Relaxed structures: P63/mmc BN(0001) on P4bm Ba2TiSi2O8(100)

8 cells of BN(0001) on 1 of Ba2TiSi2O8(100), with [11-20] along [001]; the film is strained by +3.0% and −1.5% in the plane and +0.7% along its normal. The learned potential PET-MAD placed the film on the substrate, for up to three pairs of terminations. DFT then relaxed up to 6 Å on each side of the interface, with the rest of the substrate held and the rest of the film rigid, and the same atoms of each slab alone.

The interface (48 B, 10 Ba, 48 N, 40 O, 10 Si and 5 Ti atoms), relaxed in r2SCAN+rVV10:
161
Lattice="5.1564 0 0 0 8.5344 0 0 0 53.76" pbc="T T F"
O 2.986 4.751 6.612
Ba 5.014 3.492 7.352
Si 2.449 5.61 7.838
O 0.863 5.601 8.037
O 3.02 7.144 8.119
Ti 2.59 0.077 9.194
O 3.157 1.969 9.192
O 3.089 4.696 9.182
O 0.936 0.11 9.476
O 0.938 3.299 9.956
Si 2.534 3.327 9.956
Ba 0.015 5.88 10.443
O 3.285 7.959 10.81
O 3.176 3.444 11.458
Ba 0.011 1.587 11.759
Si 2.621 7.442 12.218
O 1.043 7.458 12.271
O 3.326 6.033 12.603
O 3.251 0 13.262
O 1.063 4.267 13.262
Ti 2.764 4.267 13.262
O 3.326 2.501 13.921
O 1.052 1.073 14.336
Si 2.644 1.093 14.355
Ba 5.144 7.056 14.74
O 3.326 4.926 15.028
O 3.326 0.659 15.763
Ba 5.144 2.789 16.051
Si 2.644 5.36 16.436
O 1.052 5.341 16.456
O 3.326 6.768 16.87
O 1.063 0 17.529
Ti 2.764 0 17.529
O 3.251 4.267 17.529
O 3.326 1.766 18.189
O 1.052 3.194 18.603
Si 2.644 3.174 18.622
Ba 5.144 5.745 19.008
O 3.326 7.875 19.295
O 3.326 3.608 20.03
Ba 5.144 1.478 20.318
Si 2.644 7.441 20.704
O 1.052 7.461 20.723
O 3.326 6.033 21.137
O 3.251 0 21.796
O 1.063 4.267 21.796
Ti 2.764 4.267 21.796
O 3.326 2.501 22.456
O 1.037 1.08 22.8
Si 2.617 1.094 22.841
Ba 0.011 6.965 23.279
O 3.214 5.069 23.603
O 3.277 0.571 24.251
Ba 0.001 2.666 24.643
O 0.958 5.248 25.069
Si 2.552 5.218 25.088
O 0.941 8.423 25.594
O 3.167 6.575 25.847
O 3.107 3.878 25.909
Ti 2.596 8.458 25.872
O 3.025 1.415 26.913
O 0.871 3.022 27.046
Si 2.448 2.933 27.182
Ba 5.089 5.286 27.675
O 3.075 3.756 28.416
B 2.978 3.651 30
B 1.69 1.528 30.441
B 4.248 1.528 30.438
N 0.391 2.216 30.411
N 2.967 2.203 30.366
B 0.395 3.654 30.438
N 1.662 4.364 30.364
N 4.279 4.365 30.43
N 1.681 0.082 30.517
N 4.259 0.083 30.521
B 1.682 5.771 30.521
N 2.971 6.483 30.519
B 2.97 7.923 30.536
B 4.257 5.773 30.576
N 0.391 6.489 30.553
B 0.392 7.932 30.556
B 1.696 0.173 33.743
B 4.274 0.173 33.742
N 1.696 1.607 33.73
N 4.274 1.607 33.73
B 0.407 2.305 33.726
B 2.985 2.307 33.724
N 0.407 3.74 33.725
N 2.985 3.741 33.732
B 1.697 4.437 33.73
B 4.273 4.437 33.73
N 1.695 5.874 33.741
N 4.274 5.874 33.741
B 0.406 6.573 33.748
B 2.984 6.573 33.748
N 0.406 8.008 33.747
N 2.985 8.008 33.748
N 1.697 0.082 37.002
N 4.275 0.082 37.002
B 1.696 1.517 37.003
B 4.274 1.517 37.003
N 0.408 2.216 37.002
N 2.986 2.216 37.002
B 0.407 3.651 37.003
B 2.985 3.651 37.003
N 1.697 4.35 37.002
N 4.275 4.35 37.002
B 1.696 5.785 37.003
B 4.274 5.785 37.003
N 0.408 6.483 37.002
N 2.986 6.483 37.002
B 0.407 7.918 37.003
B 2.985 7.918 37.003
B 1.694 0.087 40.26
B 4.272 0.087 40.26
N 1.694 1.522 40.259
N 4.272 1.522 40.259
B 0.405 2.221 40.26
B 2.983 2.221 40.26
N 0.405 3.656 40.259
N 2.983 3.656 40.259
B 1.694 4.354 40.26
B 4.272 4.354 40.26
N 1.694 5.789 40.259
N 4.272 5.789 40.259
B 0.405 6.488 40.26
B 2.983 6.488 40.26
N 0.405 7.923 40.259
N 2.983 7.923 40.259
N 1.702 0.073 43.634
N 4.28 0.073 43.634
B 1.702 1.508 43.635
B 4.28 1.508 43.635
N 0.413 2.207 43.634
N 2.991 2.207 43.634
B 0.413 3.642 43.635
B 2.991 3.642 43.635
N 1.702 4.341 43.634
N 4.28 4.341 43.634
B 1.702 5.775 43.635
B 4.28 5.775 43.635
N 0.413 6.474 43.634
N 2.991 6.474 43.634
B 0.413 7.909 43.635
B 2.991 7.909 43.635
B 1.705 0.105 46.987
B 4.283 0.105 46.987
N 1.704 1.539 46.987
N 4.282 1.539 46.987
B 0.416 2.238 46.987
B 2.994 2.238 46.987
N 0.415 3.673 46.987
N 2.993 3.673 46.987
B 1.705 4.372 46.987
B 4.283 4.372 46.987
N 1.704 5.806 46.987
N 4.282 5.806 46.987
B 0.416 6.505 46.987
B 2.994 6.505 46.987
N 0.415 7.94 46.987
N 2.993 7.94 46.987

The strained slab of P63/mmc BN(0001) alone (48 B and 48 N atoms), relaxed in r2SCAN+rVV10:
96
Lattice="5.1564 0 0 0 8.5344 0 0 0 30.24" pbc="T T F"
N 1.692 0.142 6.766
N 4.27 0.141 6.766
B 1.692 1.576 6.767
B 4.271 1.576 6.766
N 0.403 2.275 6.766
N 2.981 2.275 6.766
B 0.403 3.709 6.766
B 2.982 3.71 6.766
N 1.692 4.408 6.766
N 4.27 4.409 6.766
B 1.692 5.842 6.767
B 4.271 5.843 6.766
N 0.403 6.542 6.766
N 2.981 6.542 6.766
B 0.403 7.976 6.767
B 2.981 7.977 6.766
B 1.688 0.17 10.11
B 4.266 0.17 10.11
N 1.687 1.606 10.11
N 4.266 1.605 10.11
B 0.398 2.304 10.11
B 2.976 2.304 10.11
N 0.398 3.739 10.11
N 2.976 3.739 10.11
B 1.687 4.438 10.111
B 4.265 4.438 10.11
N 1.687 5.873 10.11
N 4.265 5.873 10.11
B 0.398 6.571 10.11
B 2.976 6.572 10.11
N 0.399 8.007 10.11
N 2.977 8.007 10.11
N 1.679 0.165 13.489
N 4.257 0.165 13.489
B 1.678 1.6 13.49
B 4.256 1.6 13.49
N 0.39 2.298 13.489
N 2.968 2.298 13.489
B 0.389 3.733 13.49
B 2.967 3.733 13.49
N 1.679 4.432 13.489
N 4.257 4.432 13.489
B 1.678 5.867 13.49
B 4.256 5.867 13.49
N 0.39 6.566 13.489
N 2.968 6.566 13.489
B 0.389 8.001 13.49
B 2.967 8.001 13.49
B 1.676 0.17 16.747
B 4.254 0.17 16.747
N 1.676 1.605 16.746
N 4.254 1.605 16.746
B 0.387 2.303 16.747
B 2.965 2.303 16.747
N 0.387 3.738 16.746
N 2.965 3.738 16.746
B 1.676 4.437 16.747
B 4.254 4.437 16.747
N 1.676 5.872 16.746
N 4.254 5.872 16.746
B 0.387 6.571 16.747
B 2.965 6.571 16.747
N 0.387 8.005 16.746
N 2.965 8.005 16.746
N 1.684 0.156 20.121
N 4.262 0.156 20.121
B 1.684 1.591 20.122
B 4.262 1.591 20.122
N 0.395 2.289 20.121
N 2.973 2.289 20.121
B 0.395 3.724 20.122
B 2.973 3.724 20.122
N 1.684 4.423 20.121
N 4.262 4.423 20.121
B 1.684 5.858 20.122
B 4.262 5.858 20.122
N 0.395 6.557 20.121
N 2.973 6.557 20.121
B 0.395 7.991 20.122
B 2.973 7.991 20.122
B 1.687 0.187 23.474
B 4.265 0.187 23.474
N 1.686 1.621 23.474
N 4.265 1.621 23.474
B 0.398 2.321 23.474
B 2.976 2.321 23.474
N 0.397 3.755 23.474
N 2.975 3.755 23.474
B 1.687 4.454 23.474
B 4.265 4.454 23.474
N 1.686 5.889 23.474
N 4.265 5.889 23.474
B 0.398 6.588 23.474
B 2.976 6.588 23.474
N 0.397 8.022 23.474
N 2.975 8.022 23.474
